Relaxed structures from a DFT study of N on O's site next to Ti on Hf's site in HfO2 (P21/c)

They can include metastable forms and reference structures, such as a clean host or a free molecule. Learned potentials proposed many of the starting structures, and made any amorphous part.

A periodic cell (Hf47NO95Ti, charge +3), relaxed in HSE06:
144
Lattice="-4.2463 10.3485 -5.2284 4.2463 10.3485 5.2284 11.134 -5.1742 -5.2284" pbc="T T T"
Ti 7.371 7.68 -9.004
O 6.251 6.459 -7.962
O 6.715 9.034 -7.758
O 6.651 3.906 -7.739
O 8.82 6.481 -7.338
O 8.537 1.687 -7.087
O 3.404 6.863 -7.053
Hf 5.077 2.782 -6.764
Hf -0.022 8.017 -6.716
Hf 5.076 7.968 -6.734
Hf 7.32 0.222 -6.336
Hf 7.293 5.293 -6.291
Hf 2.202 5.388 -6.315
Hf 7.337 10.547 -6.322
Hf 2.216 10.578 -6.314
O 9.025 9.345 -6.108
O 9.036 -0.865 -6.034
O 3.911 4.27 -6.01
O 3.911 9.463 -6.015
O 8.988 4.186 -5.935
O -1.26 9.569 -5.879
O 5.771 6.479 -5.355
O 10.89 11.674 -5.366
O 11.028 -3.84 -5.298
O 5.755 1.341 -5.346
O 10.919 1.326 -5.333
O 0.643 6.518 -5.335
O 10.92 6.507 -5.328
O 0.612 11.674 -5.305
O 5.773 11.668 -5.341
O 6.247 3.858 -5.117
O 1.107 9.022 -5.083
O 6.237 9.011 -5.139
O 8.183 6.19 -4.616
O 8.079 0.927 -4.46
O 8.102 11.211 -4.481
O 2.956 6.047 -4.427
O 2.96 11.241 -4.432
Hf 9.737 -0.168 -4.154
Hf 9.804 10.13 -4.154
Hf 9.8 4.944 -4.139
Hf 4.651 4.953 -4.13
Hf -0.351 10.116 -4.055
Hf 4.676 10.136 -4.139
Hf 9.783 15.285 -4.144
Hf 6.887 2.39 -3.684
Hf 12.023 2.359 -3.694
Hf 1.782 7.522 -3.687
Hf 12.037 7.537 -3.68
Hf 6.917 7.55 -3.729
Hf 1.809 12.728 -3.703
Hf 6.891 12.704 -3.717
Hf 12.031 12.73 -3.703
O -1.84 13.14 -3.628
N -2.142 11.756 -3.511
O 8.628 -1.705 -3.403
O 3.465 3.466 -3.374
O 8.568 3.537 -3.351
O 3.483 8.638 -3.406
O 8.608 8.674 -3.403
O -1.687 8.757 -3.353
O 8.604 13.806 -3.427
O 3.463 13.866 -3.379
O 10.455 11.595 -2.752
O 10.449 1.228 -2.718
O 5.322 1.269 -2.712
O 0.198 6.435 -2.724
O 5.346 6.436 -2.74
O 10.471 6.415 -2.722
O 0.29 11.598 -2.688
O 5.316 11.613 -2.731
O 5.31 16.812 -2.712
O 0.48 14.279 -2.566
O 5.804 -1.248 -2.479
O 0.672 3.922 -2.48
O 5.79 3.916 -2.503
O 10.942 3.888 -2.502
O 0.686 9.079 -2.488
O 5.816 9.095 -2.521
O 10.929 9.084 -2.511
O 5.81 14.273 -2.504
O 7.697 6.821 -1.897
O 7.652 12.017 -1.853
O 7.655 1.694 -1.829
O 12.771 1.695 -1.814
O 2.526 6.863 -1.787
O 12.79 6.872 -1.817
O 2.525 12.091 -1.796
O 2.523 17.274 -1.801
O 2.48 1.696 -1.741
Hf -0.914 2.818 -1.55
Hf 4.252 7.978 -1.56
Hf 4.218 2.785 -1.511
Hf 9.363 2.804 -1.515
Hf -0.906 7.969 -1.513
Hf 9.362 7.977 -1.531
Hf -0.802 13.109 -1.455
Hf 4.242 13.159 -1.516
Hf 1.265 0.151 -1.192
Hf 1.336 5.378 -1.082
Hf 6.503 5.37 -1.116
Hf 11.584 5.383 -1.086
Hf 1.375 10.557 -1.071
Hf 6.459 10.556 -1.084
Hf 1.345 15.769 -1.094
O 3.042 4.28 -0.753
O 8.174 4.272 -0.759
O 13.329 4.308 -0.809
O 8.149 9.423 -0.757
O 3.069 9.472 -0.817
O 3.028 14.657 -0.798
O 4.887 6.477 -0.125
O 10.029 6.509 -0.106
O 4.892 11.67 -0.111
O 0.162 3.825 0.122
O 5.39 3.842 0.102
O 10.498 3.846 0.115
O 0.229 9.024 0.118
O 5.37 8.992 0.096
O 10.494 9.031 0.12
O 0.249 14.186 0.094
O 5.348 14.193 0.126
O 0.259 19.39 0.104
O 7.228 6.1 0.765
O 12.362 6.075 0.786
O 2.085 11.213 0.806
O 7.209 11.248 0.797
O 2.086 16.442 0.765
O 2.049 5.915 0.885
Hf 3.89 5.077 0.99
Hf 8.932 4.974 1.1
Hf 3.791 10.126 1.058
Hf 8.924 10.152 1.09
Hf 3.788 15.323 1.083
Hf 6.071 7.573 1.523
Hf 11.139 7.552 1.527
Hf 6.013 12.724 1.537
O 2.621 8.591 1.783
O 2.602 13.829 1.825
O 7.703 8.727 1.907
O 4.495 6.465 2.476
O 4.427 11.601 2.491
O 4.911 9.105 2.697
Hf 3.331 7.956 3.685

A periodic cell (Hf47NO95Ti, charge +2, net moment 1 μB), relaxed in HSE06:
144
Lattice="-4.2463 10.3485 -5.2284 4.2463 10.3485 5.2284 11.134 -5.1742 -5.2284" pbc="T T T"
Ti 7.648 7.767 -8.949
O 6.301 6.496 -7.949
O 6.669 3.914 -7.74
O 6.726 9.052 -7.734
O 8.787 6.515 -7.457
O 8.528 1.691 -7.064
O 3.418 6.854 -7.059
Hf 5.087 2.784 -6.77
Hf 5.104 7.964 -6.75
Hf -0.031 8.006 -6.731
Hf 7.33 0.214 -6.318
Hf 7.272 5.309 -6.293
Hf 2.208 5.387 -6.318
Hf 2.224 10.569 -6.321
Hf 7.339 10.558 -6.308
O 9.058 -0.881 -6.015
O 9.004 4.24 -5.99
O 3.92 4.27 -6.007
O 9.009 9.347 -6.016
O 3.924 9.463 -6.02
O -1.252 9.557 -5.893
O 10.903 6.525 -5.371
O 5.764 1.341 -5.34
O 10.894 1.329 -5.339
O 0.643 6.507 -5.342
O 5.759 6.48 -5.342
O 0.621 11.66 -5.319
O 5.78 11.68 -5.343
O 10.894 11.681 -5.35
O 6.258 3.865 -5.121
O 1.123 9.007 -5.105
O 6.239 9.011 -5.124
O 8.179 6.212 -4.632
O 8.11 11.236 -4.468
O 8.089 0.912 -4.447
O 2.959 6.043 -4.434
O 2.968 11.237 -4.444
Hf 9.8 4.973 -4.16
Hf 9.765 -0.189 -4.136
Hf 4.651 4.949 -4.126
Hf -0.351 10.091 -4.062
Hf 4.677 10.131 -4.139
Hf 9.8 10.121 -4.14
Hf 9.83 15.334 -4.132
Hf 6.896 2.381 -3.687
Hf 12.014 2.377 -3.701
Hf 1.79 7.523 -3.7
Hf 6.909 7.552 -3.712
Hf 12.038 7.55 -3.696
Hf 1.812 12.725 -3.712
Hf 6.907 12.72 -3.713
Hf 12.033 12.715 -3.704
N -2.234 11.38 -3.545
O 8.612 -1.685 -3.385
O 3.47 3.456 -3.382
O 8.578 3.543 -3.378
O 3.488 8.64 -3.408
O -1.634 8.654 -3.388
O 8.592 8.683 -3.37
O -1.779 13.791 -3.423
O 3.483 13.849 -3.388
O 8.619 13.837 -3.419
O 10.452 1.242 -2.72
O 5.328 1.262 -2.717
O 0.206 6.43 -2.726
O 5.342 6.431 -2.735
O 10.475 6.429 -2.737
O 0.267 11.609 -2.725
O 5.332 11.61 -2.733
O 10.458 11.595 -2.736
O 5.317 16.806 -2.717
O 5.795 -1.254 -2.487
O 0.672 3.911 -2.474
O 5.791 3.913 -2.497
O 10.936 3.909 -2.497
O 0.693 9.084 -2.491
O 5.811 9.087 -2.504
O 10.933 9.082 -2.501
O 0.618 14.266 -2.509
O 5.815 14.273 -2.501
O 7.692 6.809 -1.887
O 7.66 1.699 -1.835
O 12.781 1.68 -1.829
O 2.533 6.863 -1.827
O 12.803 6.87 -1.824
O 7.658 12.024 -1.846
O 2.539 12.065 -1.817
O 2.512 17.262 -1.805
O 2.488 1.688 -1.745
Hf -0.89 2.803 -1.521
Hf 4.22 2.784 -1.51
Hf 9.362 2.817 -1.52
Hf -0.909 7.964 -1.516
Hf 4.246 7.965 -1.536
Hf 9.359 7.972 -1.526
Hf -0.821 13.175 -1.537
Hf 4.245 13.154 -1.521
Hf 1.269 0.148 -1.19
Hf 1.338 5.403 -1.093
Hf 6.464 5.377 -1.09
Hf 11.604 5.389 -1.087
Hf 1.358 10.574 -1.083
Hf 6.458 10.555 -1.084
Hf 1.348 15.757 -1.084
O 3.032 4.284 -0.784
O 8.159 4.267 -0.756
O 13.344 4.317 -0.789
O 8.149 9.424 -0.754
O 3.046 9.455 -0.802
O 3.043 14.647 -0.791
O -0.042 1.358 -0.066
O 4.882 6.478 -0.118
O 10.041 6.503 -0.11
O 4.891 11.67 -0.115
O 5.353 3.833 0.121
O 10.504 3.854 0.114
O 0.218 9.033 0.115
O 5.36 9 0.107
O 10.491 9.026 0.123
O 0.243 14.2 0.099
O 5.361 14.187 0.129
O 0.273 19.391 0.114
O 0.22 3.838 0.159
O 2.073 6.06 0.788
O 7.233 6.095 0.773
O 12.387 6.097 0.78
O 2.078 11.23 0.788
O 7.206 11.243 0.799
O 2.084 16.413 0.786
Hf 3.765 4.961 1.067
Hf 8.932 4.97 1.093
Hf 3.778 10.122 1.059
Hf 8.914 10.137 1.096
Hf 3.793 15.31 1.09
Hf 6.026 7.536 1.516
Hf 11.148 7.551 1.531
Hf 6.013 12.719 1.538
O 2.594 8.635 1.819
O 2.611 13.821 1.835
O 7.69 8.704 1.892
O 4.459 6.428 2.488
O 4.432 11.59 2.489
O 4.903 9.086 2.704
Hf 3.331 7.956 3.695

A periodic cell (Hf47NO95Ti, charge -1), relaxed in HSE06:
144
Lattice="-4.2463 10.3485 -5.2284 4.2463 10.3485 5.2284 11.134 -5.1742 -5.2284" pbc="T T T"
Hf 7.761 7.521 -8.931
O 6.154 6.531 -8.018
N 6.749 4.034 -7.665
O 6.692 9.109 -7.727
O 8.543 1.697 -7.04
O 8.476 6.784 -7.046
O 3.394 6.886 -7.043
Hf 5.142 7.944 -6.758
Hf -0.013 7.974 -6.758
Hf 5.179 2.862 -6.75
Ti 7.371 5.317 -6.385
Hf 7.341 0.22 -6.314
Hf 2.219 5.392 -6.309
Hf 2.228 10.558 -6.312
Hf 7.338 10.563 -6.317
O 9.052 -0.887 -6.02
O 3.911 4.285 -6.011
O 9.004 4.316 -6.043
O 9.037 9.443 -6.014
O -1.193 9.469 -6.032
O 3.932 9.463 -6.017
O 10.911 -3.849 -5.363
O 5.815 6.447 -5.402
O 5.781 1.331 -5.339
O 10.899 1.334 -5.343
O 0.639 6.504 -5.339
O 10.892 6.498 -5.345
O 0.649 11.68 -5.343
O 5.775 11.671 -5.344
O 10.879 11.681 -5.341
O 6.254 3.84 -5.083
O 1.12 9.015 -5.112
O 6.244 8.995 -5.117
O -2.155 11.233 -4.452
O 8.093 0.884 -4.434
O 8.078 6.029 -4.446
O 2.972 6.069 -4.44
O 2.961 11.229 -4.425
O 8.09 11.224 -4.435
Hf 4.703 4.964 -4.164
Hf 9.761 4.969 -4.154
Hf 9.798 -0.22 -4.136
Hf -0.452 10.132 -4.147
Hf 4.68 10.127 -4.143
Hf 9.805 10.135 -4.134
Hf 9.838 15.318 -4.097
Hf 6.901 2.372 -3.703
Hf 12.017 2.379 -3.7
Hf 1.776 7.543 -3.698
Hf 6.922 7.51 -3.744
Hf 12.022 7.54 -3.699
Hf 1.769 12.719 -3.695
Hf 6.925 12.721 -3.685
Hf 12.004 12.775 -3.669
O 8.599 -1.686 -3.4
O 3.491 3.481 -3.403
O 8.621 3.456 -3.406
O -1.61 8.625 -3.421
O 3.483 8.647 -3.403
O 8.62 8.631 -3.415
O -1.661 13.802 -3.383
O 3.478 13.823 -3.403
O 8.62 13.827 -3.406
O 5.337 6.439 -2.751
O 5.33 1.259 -2.729
O 10.453 1.262 -2.73
O 0.203 6.434 -2.723
O 10.455 6.428 -2.732
O 0.196 11.599 -2.728
O 5.328 11.614 -2.732
O 10.461 11.604 -2.722
O 5.326 16.781 -2.729
O 5.798 -1.253 -2.497
O 0.675 3.921 -2.496
O 5.806 3.921 -2.485
O 10.934 3.914 -2.492
O 0.685 9.093 -2.494
O 5.807 9.101 -2.504
O 10.932 9.09 -2.495
O 0.653 14.252 -2.482
O 5.8 14.27 -2.495
O 2.526 1.707 -1.83
O 7.649 1.706 -1.812
O 12.773 1.699 -1.823
O 2.529 6.872 -1.819
O 7.649 6.872 -1.829
O 12.776 6.875 -1.82
O 2.518 12.053 -1.816
O 7.663 12.055 -1.826
O 2.516 17.226 -1.82
Hf -0.892 2.802 -1.528
Hf 4.235 2.805 -1.528
Hf 9.365 2.801 -1.523
Hf -0.907 7.987 -1.527
Hf 4.246 7.98 -1.535
Hf 9.359 7.97 -1.529
Hf -0.935 13.121 -1.52
Hf 4.233 13.154 -1.526
Hf 1.338 0.214 -1.098
Hf 1.332 5.392 -1.082
Hf 6.463 5.391 -1.088
Hf 11.599 5.381 -1.074
Hf 1.331 10.561 -1.087
Hf 6.477 10.579 -1.102
Hf 1.321 15.741 -1.073
O 3.036 4.28 -0.776
O 8.171 4.29 -0.79
O 13.301 4.285 -0.784
O 3.044 9.461 -0.794
O 8.176 9.463 -0.796
O 3.036 14.642 -0.791
O 4.888 6.499 -0.121
O 10.011 6.501 -0.117
O 4.894 11.68 -0.122
O 0.232 3.838 0.117
O 5.358 3.845 0.128
O 10.488 3.839 0.122
O 0.209 9.02 0.106
O 5.364 9.013 0.111
O 10.491 9.015 0.116
O 0.224 14.183 0.119
O 5.354 14.196 0.118
O 0.248 19.367 0.092
O 2.076 6.053 0.802
O 7.209 6.057 0.792
O 12.326 6.053 0.804
O 2.079 11.228 0.792
O 7.21 11.232 0.791
O 2.063 16.405 0.802
Hf 3.781 4.945 1.102
Hf 8.924 4.958 1.089
Hf 3.798 10.131 1.08
Hf 8.924 10.136 1.084
Hf 3.773 15.319 1.089
Hf 6.018 7.542 1.525
Hf 11.156 7.544 1.53
Hf 6.029 12.729 1.522
O 2.6 8.647 1.818
O 7.73 8.642 1.816
O 2.602 13.813 1.821
O 4.448 6.425 2.497
O 4.455 11.607 2.487
O 4.921 9.09 2.719
Hf 3.346 7.983 3.706

A periodic cell (Hf47NO95Ti, charge +3), relaxed in DD-r2SCAN (22% exact exchange):
144
Lattice="-4.2408 10.328 -5.2028 4.2408 10.328 5.2028 11.0645 -5.164 -5.2028" pbc="T T T"
Ti 7.314 7.668 -8.959
O 6.192 6.446 -7.917
O 6.6 3.902 -7.701
O 6.665 9.018 -7.718
O 8.744 6.485 -7.312
O 8.461 1.702 -7.032
O 3.351 6.869 -6.997
Hf 5.034 2.774 -6.726
Hf 5.032 7.95 -6.696
Hf -0.043 7.996 -6.681
Hf 7.264 0.218 -6.301
Hf 7.238 5.285 -6.261
Hf 2.17 5.373 -6.281
Hf 7.279 10.524 -6.288
Hf 2.185 10.553 -6.28
O 8.97 9.338 -6.087
O 8.988 -0.844 -6.018
O 3.887 4.281 -5.994
O 3.888 9.465 -5.999
O 8.937 4.197 -5.918
O -1.263 9.559 -5.859
O 10.947 -3.831 -5.264
O 5.704 1.341 -5.311
O 10.841 1.326 -5.298
O 0.617 6.507 -5.3
O 5.719 6.467 -5.321
O 10.844 6.495 -5.297
O 5.721 11.647 -5.306
O 0.588 11.652 -5.272
O 10.812 11.653 -5.331
O 6.206 3.849 -5.091
O 1.093 9.003 -5.06
O 6.195 8.991 -5.113
O 8.123 6.174 -4.584
O 8.011 0.906 -4.416
O 2.912 6.013 -4.383
O 2.916 11.196 -4.387
O 8.036 11.173 -4.441
Hf 9.678 -0.165 -4.129
Hf 4.616 4.945 -4.104
Hf 9.74 4.939 -4.116
Hf 4.641 10.118 -4.113
Hf 9.743 10.113 -4.128
Hf 9.723 15.259 -4.119
Hf -0.357 10.099 -4.036
Hf 6.839 2.388 -3.662
Hf 11.951 2.356 -3.673
Hf 1.76 7.51 -3.665
Hf 6.868 7.54 -3.705
Hf 11.964 7.525 -3.66
Hf 1.786 12.705 -3.68
Hf 6.844 12.682 -3.695
Hf 11.958 12.707 -3.68
O -1.821 13.126 -3.626
N -2.131 11.74 -3.511
O 8.59 -1.722 -3.401
O 3.451 3.438 -3.371
O 3.47 8.598 -3.403
O 8.564 8.643 -3.394
O 3.451 13.816 -3.376
O 8.564 13.76 -3.424
O 8.525 3.516 -3.346
O -1.684 8.733 -3.345
O 10.381 1.225 -2.696
O 5.28 1.263 -2.69
O 0.18 6.422 -2.703
O 5.303 6.42 -2.717
O 10.403 6.401 -2.702
O 0.276 11.571 -2.667
O 5.274 11.587 -2.708
O 10.388 11.571 -2.729
O 5.267 16.776 -2.69
O 5.773 -1.244 -2.468
O 0.666 3.916 -2.47
O 5.758 3.91 -2.489
O 10.886 3.882 -2.491
O 0.681 9.061 -2.477
O 5.784 9.077 -2.506
O 10.874 9.068 -2.499
O 0.483 14.247 -2.55
O 5.781 14.246 -2.492
O 7.639 6.822 -1.868
O 7.597 1.71 -1.798
O 12.688 1.711 -1.785
O 2.49 6.87 -1.755
O 12.704 6.88 -1.786
O 7.595 12.011 -1.824
O 2.489 12.089 -1.761
O 2.487 17.257 -1.772
O 2.449 1.708 -1.713
Hf -0.915 2.808 -1.539
Hf 4.192 2.776 -1.499
Hf 9.312 2.795 -1.502
Hf -0.905 7.952 -1.502
Hf 4.226 7.957 -1.544
Hf 9.312 7.958 -1.519
Hf 4.217 13.129 -1.504
Hf -0.801 13.08 -1.447
Hf 1.254 0.15 -1.181
Hf 1.32 5.363 -1.074
Hf 6.461 5.356 -1.104
Hf 11.521 5.369 -1.078
Hf 1.362 10.532 -1.063
Hf 6.421 10.531 -1.075
Hf 1.331 15.732 -1.085
O 3.035 4.292 -0.767
O 8.141 4.281 -0.766
O 13.275 4.321 -0.82
O 8.117 9.421 -0.764
O 3.067 9.475 -0.828
O 3.025 14.649 -0.808
O 4.851 6.464 -0.112
O 9.971 6.497 -0.098
O 4.86 11.649 -0.101
O 0.167 3.815 0.12
O 5.363 3.831 0.105
O 10.452 3.837 0.113
O 0.233 9.004 0.116
O 5.348 8.97 0.096
O 10.448 9.011 0.118
O 0.252 14.157 0.094
O 5.328 14.162 0.124
O 0.264 19.351 0.106
O 12.287 6.043 0.803
O 7.179 6.068 0.783
O 2.059 11.168 0.825
O 7.16 11.206 0.814
O 2.063 16.392 0.782
O 2.02 5.878 0.905
Hf 3.861 5.058 0.997
Hf 8.892 4.966 1.099
Hf 3.775 10.108 1.058
Hf 8.883 10.133 1.089
Hf 3.773 15.296 1.082
Hf 11.085 7.54 1.523
Hf 6.037 7.557 1.519
Hf 5.985 12.701 1.533
O 2.627 8.551 1.758
O 2.607 13.781 1.801
O 7.681 8.689 1.885
O 4.468 6.444 2.474
O 4.404 11.575 2.488
O 4.898 9.086 2.684
Hf 3.326 7.936 3.671

A periodic cell (Hf47NO95Ti, charge +2, net moment 1 μB), relaxed in DD-r2SCAN (22% exact exchange):
144
Lattice="-4.2408 10.328 -5.2028 4.2408 10.328 5.2028 11.0645 -5.164 -5.2028" pbc="T T T"
Ti 7.585 7.752 -8.912
O 6.241 6.483 -7.908
O 6.621 3.91 -7.707
O 6.677 9.037 -7.703
O 8.714 6.511 -7.415
O 8.453 1.706 -7.015
O 3.366 6.862 -7.007
Hf 5.046 2.777 -6.737
Hf 5.061 7.947 -6.718
Hf -0.05 7.987 -6.699
Hf 7.275 0.212 -6.289
Hf 7.22 5.301 -6.266
Hf 2.177 5.374 -6.288
Hf 2.194 10.546 -6.293
Hf 7.282 10.535 -6.279
O 9.009 -0.86 -6.003
O 8.954 4.246 -5.975
O 3.896 4.281 -5.995
O 8.954 9.34 -6.002
O 3.903 9.466 -6.01
O -1.254 9.549 -5.877
O 11.012 -3.806 -5.265
O 5.714 1.34 -5.311
O 10.818 1.33 -5.309
O 0.617 6.498 -5.312
O 5.71 6.47 -5.313
O 10.829 6.514 -5.343
O 0.597 11.64 -5.291
O 5.728 11.66 -5.312
O 10.818 11.66 -5.321
O 6.217 3.855 -5.099
O 1.111 8.989 -5.087
O 6.199 8.993 -5.104
O 8.12 6.193 -4.601
O 8.023 0.894 -4.41
O 2.917 6.011 -4.395
O 2.925 11.194 -4.405
O 8.045 11.198 -4.433
Hf 9.707 -0.185 -4.117
Hf 4.618 4.942 -4.106
Hf 9.743 4.967 -4.141
Hf 4.643 10.115 -4.119
Hf 9.741 10.105 -4.121
Hf 9.771 15.308 -4.113
Hf -0.356 10.073 -4.046
Hf 6.849 2.381 -3.671
Hf 11.943 2.376 -3.685
Hf 1.77 7.512 -3.683
Hf 6.862 7.542 -3.694
Hf 11.966 7.54 -3.681
Hf 1.79 12.703 -3.695
Hf 6.861 12.7 -3.695
Hf 11.962 12.694 -3.687
N -2.239 11.344 -3.529
O 8.573 -1.7 -3.388
O 3.457 3.43 -3.383
O 8.536 3.523 -3.376
O -1.625 8.623 -3.388
O 3.476 8.603 -3.411
O 8.551 8.653 -3.366
O -1.77 13.748 -3.426
O 3.47 13.802 -3.39
O 8.58 13.792 -3.419
O 10.386 1.239 -2.703
O 5.288 1.259 -2.701
O 0.19 6.416 -2.709
O 5.301 6.417 -2.718
O 10.41 6.416 -2.721
O 0.253 11.584 -2.71
O 5.291 11.586 -2.715
O 10.392 11.572 -2.72
O 5.276 16.773 -2.7
O 5.766 -1.248 -2.481
O 0.668 3.906 -2.469
O 5.76 3.908 -2.489
O 10.882 3.905 -2.491
O 0.69 9.067 -2.485
O 5.781 9.073 -2.497
O 10.879 9.068 -2.495
O 0.613 14.237 -2.503
O 5.786 14.247 -2.494
O 7.637 6.811 -1.864
O 7.603 1.716 -1.809
O 12.701 1.695 -1.805
O 2.5 6.871 -1.801
O 12.72 6.878 -1.8
O 7.603 12.019 -1.822
O 2.506 12.064 -1.79
O 2.478 17.247 -1.779
O 2.459 1.703 -1.722
Hf -0.889 2.796 -1.515
Hf 4.196 2.776 -1.504
Hf 9.313 2.81 -1.513
Hf -0.907 7.946 -1.509
Hf 4.222 7.947 -1.528
Hf 9.311 7.954 -1.519
Hf -0.822 13.143 -1.534
Hf 4.222 13.126 -1.514
Hf 1.259 0.149 -1.184
Hf 1.325 5.39 -1.089
Hf 6.427 5.363 -1.085
Hf 11.542 5.377 -1.084
Hf 1.347 10.55 -1.08
Hf 6.422 10.532 -1.079
Hf 1.335 15.721 -1.081
O 3.029 4.297 -0.8
O 8.129 4.277 -0.768
O 13.291 4.329 -0.805
O 8.118 9.422 -0.765
O 3.044 9.459 -0.817
O 3.04 14.639 -0.807
O 4.851 6.469 -0.114
O 9.985 6.493 -0.106
O 4.86 11.65 -0.11
O 0.226 3.831 0.149
O 5.333 3.825 0.116
O 10.46 3.845 0.108
O 0.225 9.014 0.108
O 5.34 8.981 0.102
O 10.447 9.007 0.116
O 0.246 14.171 0.092
O 5.341 14.158 0.121
O 0.279 19.353 0.11
O 2.05 6.029 0.8
O 7.186 6.065 0.786
O 12.314 6.067 0.793
O 2.055 11.188 0.801
O 7.159 11.204 0.811
O 2.061 16.362 0.797
Hf 3.75 4.955 1.061
Hf 8.893 4.964 1.087
Hf 3.764 10.107 1.055
Hf 8.875 10.122 1.09
Hf 3.779 15.284 1.084
Hf 5.998 7.526 1.508
Hf 11.095 7.541 1.522
Hf 5.986 12.699 1.528
O 2.601 8.599 1.791
O 2.617 13.775 1.806
O 7.669 8.671 1.867
O 4.437 6.413 2.479
O 4.411 11.567 2.481
O 4.893 9.071 2.686
Hf 3.328 7.939 3.677

A periodic cell (Hf47NO95Ti, charge -1), relaxed in DD-r2SCAN (22% exact exchange):
144
Lattice="-4.2408 10.328 -5.2028 4.2408 10.328 5.2028 11.0645 -5.164 -5.2028" pbc="T T T"
Hf 7.697 7.51 -8.886
O 6.098 6.515 -7.971
O 6.643 9.093 -7.695
N 6.698 4.027 -7.635
O 8.47 1.712 -6.991
O 8.405 6.789 -6.994
O 3.344 6.893 -6.991
Hf 5.134 2.853 -6.719
Hf 5.098 7.928 -6.724
Hf -0.031 7.956 -6.725
Hf 7.286 0.217 -6.285
Ti 7.312 5.301 -6.349
Hf 2.188 5.379 -6.278
Hf 2.197 10.535 -6.282
Hf 7.283 10.54 -6.287
O 9.005 -0.865 -6.008
O 3.887 4.295 -5.998
O 8.955 4.324 -6.027
O 8.989 9.445 -6.002
O -1.19 9.471 -6.021
O 3.91 9.467 -6.006
O 5.763 6.44 -5.369
O 10.836 -3.839 -5.332
O 5.732 1.334 -5.309
O 10.825 1.335 -5.312
O 0.614 6.495 -5.309
O 10.817 6.488 -5.314
O 0.624 11.66 -5.312
O 5.726 11.652 -5.313
O 10.805 11.661 -5.311
O 6.22 3.838 -5.067
O 1.107 8.996 -5.093
O 6.205 8.978 -5.097
O 8.027 0.864 -4.396
O 2.931 6.038 -4.401
O 8.011 5.998 -4.402
O -2.168 11.195 -4.417
O 2.921 11.188 -4.387
O 8.024 11.182 -4.396
Hf 9.741 -0.215 -4.116
Hf 4.67 4.959 -4.144
Hf 9.704 4.963 -4.133
Hf -0.46 10.116 -4.127
Hf 4.647 10.112 -4.123
Hf 9.747 10.119 -4.114
Hf 9.779 15.292 -4.079
Hf 6.857 2.374 -3.686
Hf 11.947 2.379 -3.683
Hf 1.755 7.532 -3.68
Hf 6.875 7.501 -3.725
Hf 11.951 7.529 -3.682
Hf 1.749 12.699 -3.677
Hf 6.879 12.7 -3.669
Hf 11.935 12.752 -3.654
O 8.561 -1.7 -3.401
O 8.585 3.43 -3.407
O 3.478 3.457 -3.404
O -1.599 8.591 -3.422
O 3.471 8.611 -3.405
O 8.583 8.596 -3.416
O -1.649 13.759 -3.383
O 3.465 13.777 -3.405
O 8.582 13.78 -3.41
O 5.291 1.256 -2.711
O 10.388 1.258 -2.712
O 0.188 6.42 -2.705
O 5.297 6.426 -2.732
O 10.391 6.414 -2.713
O 0.182 11.575 -2.71
O 5.288 11.589 -2.714
O 10.397 11.579 -2.705
O 5.286 16.746 -2.711
O 5.769 -1.247 -2.49
O 0.671 3.916 -2.49
O 5.778 3.916 -2.48
O 10.88 3.91 -2.486
O 0.681 9.078 -2.488
O 5.779 9.085 -2.498
O 10.879 9.075 -2.488
O 0.65 14.227 -2.477
O 5.771 14.245 -2.489
O 2.496 1.724 -1.806
O 7.593 1.724 -1.787
O 12.692 1.716 -1.798
O 2.499 6.879 -1.794
O 7.592 6.881 -1.801
O 12.695 6.883 -1.795
O 2.487 12.05 -1.791
O 7.607 12.051 -1.802
O 2.486 17.213 -1.795
Hf -0.89 2.794 -1.521
Hf 4.213 2.798 -1.521
Hf 9.317 2.793 -1.515
Hf -0.905 7.969 -1.52
Hf 4.223 7.962 -1.528
Hf 9.311 7.953 -1.522
Hf -0.934 13.092 -1.513
Hf 4.21 13.126 -1.519
Hf 1.327 0.212 -1.094
Hf 1.321 5.379 -1.078
Hf 6.427 5.379 -1.084
Hf 11.538 5.369 -1.07
Hf 1.321 10.538 -1.082
Hf 6.441 10.555 -1.098
Hf 1.31 15.707 -1.07
O 3.033 4.291 -0.79
O 8.144 4.303 -0.805
O 13.248 4.298 -0.8
O 3.041 9.464 -0.809
O 8.149 9.467 -0.81
O 3.033 14.634 -0.806
O 4.857 6.489 -0.115
O 9.957 6.492 -0.111
O 4.864 11.66 -0.117
O 0.238 3.83 0.111
O 5.34 3.837 0.121
O 10.444 3.832 0.115
O 0.216 9.002 0.1
O 5.346 8.995 0.104
O 10.447 8.998 0.11
O 0.231 14.154 0.113
O 5.335 14.168 0.112
O 0.254 19.328 0.085
O 2.055 6.023 0.814
O 7.163 6.026 0.805
O 12.255 6.023 0.817
O 2.059 11.187 0.805
O 7.164 11.192 0.803
O 2.043 16.354 0.814
Hf 3.768 4.94 1.096
Hf 8.886 4.953 1.083
Hf 3.785 10.116 1.074
Hf 8.886 10.121 1.079
Hf 3.76 15.292 1.084
Hf 5.993 7.532 1.516
Hf 11.105 7.534 1.522
Hf 6.003 12.709 1.513
O 2.607 8.611 1.79
O 7.713 8.607 1.789
O 2.609 13.767 1.794
O 4.428 6.412 2.49
O 4.435 11.583 2.479
O 4.913 9.076 2.699
Hf 3.344 7.965 3.687
